Relaxed surfaces of CsBSi3P4 (P21/m)

Miller indices refer to the conventional cell with roughly a = 6.0 Å, b = 6.9 Å, c = 10.4 Å, beta = 102.0°. A slab's termination, or an adsorbate's site, needn't be the most stable one. Unless it was free, the lattice is the bulk crystal's, which may come from another functional.

A (001) slab (4 B, 4 Cs, 16 P and 12 Si atoms), relaxed in r2SCAN+rVV10:
36
Lattice="6.0058 0 0 0 6.93 0 0 0 36.1187" pbc="T T F"
Cs 5.84 1.733 8.438
P 2.273 1.733 10.982
P 2.445 5.198 11
P 5.139 3.598 11.141
P 5.139 6.797 11.141
Si 1.25 3.523 11.896
B 4.231 5.198 11.95
Si 1.25 6.872 11.896
Si 4.255 1.733 12.152
Si 4.216 5.198 13.979
Si 1.255 0.032 14.198
B 4.221 1.733 14.177
Si 1.255 3.433 14.198
P 3.343 0.119 15.023
P 0.056 1.733 15.019
P 3.343 3.346 15.023
P 0.198 5.198 15.113
Cs 2.277 5.198 17.974
Cs 4.478 1.733 18.144
P 0.55 1.733 21.005
P 3.412 3.584 21.096
P 0.693 5.198 21.1
P 3.412 6.811 21.096
Si 5.499 3.497 21.92
B 2.533 5.198 21.941
Si 5.499 6.898 21.92
Si 2.539 1.733 22.14
Si 2.499 5.198 23.967
Si 5.505 0.058 24.223
B 2.524 1.733 24.169
Si 5.505 3.407 24.223
P 1.615 0.133 24.978
P 1.615 3.332 24.978
P 4.309 1.733 25.119
P 4.481 5.198 25.137
Cs 0.915 5.198 27.68

A (001) slab (6 B, 6 Cs, 24 P and 18 Si atoms), relaxed in r2SCAN+rVV10 with the first 20 atoms held:
54
Lattice="6.0058 0 0 0 6.93 0 0 0 46.0863" pbc="T T F"
Cs 2.287 5.198 17.961
Cs 4.467 1.733 18.158
P 0.547 1.733 20.955
P 0.689 5.198 21.034
P 3.394 3.586 21.075
P 3.394 6.809 21.075
Si 5.497 3.501 21.89
B 2.511 5.198 21.923
Si 5.497 6.894 21.89
Si 2.518 1.733 22.135
Si 2.484 5.198 23.951
Si 5.511 0.036 24.196
B 2.491 1.733 24.164
Si 5.511 3.429 24.196
P 1.608 0.121 25.011
P 1.608 3.344 25.011
P 4.312 1.733 25.052
P 4.455 5.198 25.131
Cs 0.535 5.198 27.929
Cs 2.715 1.733 28.125
Cs 5.84 1.733 8.438
P 2.273 1.733 10.982
P 2.445 5.198 11
P 5.139 3.598 11.141
P 5.139 6.797 11.141
Si 1.25 3.523 11.896
B 4.231 5.198 11.95
Si 1.25 6.872 11.896
Si 4.255 1.733 12.152
Si 4.216 5.198 13.979
Si 1.255 0.032 14.198
B 4.221 1.733 14.177
Si 1.255 3.433 14.198
P 3.343 0.119 15.023
P 0.056 1.733 15.019
P 3.343 3.346 15.023
P 0.198 5.198 15.113
P 4.804 1.733 30.973
P 1.659 3.584 31.064
P 4.946 5.198 31.067
P 1.659 6.811 31.064
Si 3.747 3.497 31.888
B 0.781 5.198 31.909
Si 3.747 6.898 31.888
Si 0.786 1.733 32.107
Si 0.747 5.198 33.935
B 0.771 1.733 34.137
Si 3.752 0.058 34.19
Si 3.752 3.407 34.19
P 5.869 0.133 34.945
P 5.869 3.332 34.945
P 2.557 1.733 35.087
P 2.729 5.198 35.105
Cs 5.168 5.198 37.648
